Relaxed structures: Au(001) on Sr2TiO4(001) (K2NiF4 structure)

The metal film is strained to fit the substrate, and the learned potential PET-MAD placed it. DFT then relaxed the substrate's upper half and the film's two nearest planes, with the rest of the film rigid.

The substrate's slab alone (40 O, 20 Sr and 10 Ti atoms), relaxed in r2SCAN+rVV10:
70
Lattice="3.875 7.7499 0 -7.7499 3.875 0 0 0 30.4401" pbc="T T F"
O 0.001 0.003 5.5
O -3.874 3.878 5.5
O 0.001 3.878 5.5
O -3.874 7.753 5.5
O 0.001 7.753 5.5
Sr -1.941 1.934 5.659
Sr -5.816 5.809 5.659
Sr -1.941 5.809 5.659
Sr 1.934 5.809 5.659
Sr -1.941 9.684 5.659
Ti -3.876 3.873 7.447
Ti -0.001 3.873 7.447
Ti -3.876 7.748 7.447
Ti -0.001 7.748 7.447
Ti 3.874 7.748 7.447
O -0.004 1.936 7.457
O -5.814 3.872 7.456
O -1.939 3.872 7.456
O 1.936 3.872 7.456
O -3.879 5.811 7.457
O -0.004 5.811 7.457
O -1.939 7.747 7.456
O 1.936 7.747 7.456
O -3.879 9.686 7.457
O -0.004 9.686 7.457
Sr -1.937 1.938 9.307
Sr -5.812 5.812 9.307
Sr -1.938 5.812 9.307
Sr 1.938 5.813 9.307
Sr -1.937 9.687 9.307
O 0 0 9.466
O -3.875 3.875 9.466
O 0 3.875 9.466
O -3.875 7.75 9.466
O 0 7.75 9.466
O -1.938 1.938 11.768
O -5.812 5.813 11.768
O -1.938 5.813 11.768
O 1.937 5.813 11.768
O -1.938 9.688 11.768
Sr 0 0 11.917
Sr -3.875 3.875 11.917
Sr 0 3.875 11.917
Sr -3.875 7.75 11.917
Sr 0 7.75 11.917
O -3.875 1.938 13.768
Ti -1.937 1.937 13.778
O 0 1.938 13.768
O -5.813 3.876 13.768
O -1.938 3.876 13.768
O 1.937 3.875 13.768
Ti -5.812 5.812 13.778
O -3.875 5.813 13.768
Ti -1.937 5.812 13.778
O 0 5.813 13.768
Ti 1.938 5.812 13.778
O -1.938 7.75 13.768
O 1.937 7.75 13.768
O -3.875 9.688 13.768
Ti -1.937 9.687 13.778
Sr 0 -0.001 15.554
Sr -3.875 3.874 15.554
Sr 0 3.874 15.554
Sr -3.875 7.749 15.554
Sr 0 7.749 15.554
O -1.938 1.939 15.723
O -5.813 5.814 15.723
O -1.938 5.814 15.723
O 1.937 5.814 15.723
O -1.938 9.689 15.723

The strained film alone (36 Au atoms), relaxed in r2SCAN+rVV10:
36
Lattice="3.875 7.7499 0 -7.7499 3.875 0 0 0 30.4401" pbc="T T F"
Au -0.099 3.094 17.991
Au -2.683 4.386 17.991
Au -5.266 5.677 17.991
Au 1.192 5.677 17.991
Au -1.391 6.969 17.991
Au -3.974 8.261 17.991
Au 2.484 8.261 17.991
Au -0.099 9.552 17.991
Au -2.683 10.844 17.991
Au 0.55 1.159 20.024
Au -2.034 2.451 20.024
Au -4.617 3.743 20.024
Au 1.841 3.743 20.024
Au -0.742 5.034 20.024
Au -3.325 6.326 20.024
Au 3.133 6.326 20.024
Au 0.55 7.618 20.024
Au -2.034 8.909 20.024
Au -0.089 3.104 22.069
Au -2.672 4.396 22.069
Au -5.256 5.688 22.069
Au 1.203 5.688 22.069
Au -1.381 6.979 22.069
Au -3.964 8.271 22.069
Au 2.494 8.271 22.069
Au -0.089 9.562 22.069
Au -2.672 10.854 22.069
Au 0.557 1.167 24.119
Au -2.026 2.458 24.119
Au -4.61 3.75 24.119
Au 1.849 3.75 24.119
Au -0.735 5.042 24.119
Au -3.318 6.333 24.119
Au 3.14 6.333 24.119
Au 0.557 7.625 24.119
Au -2.026 8.917 24.119
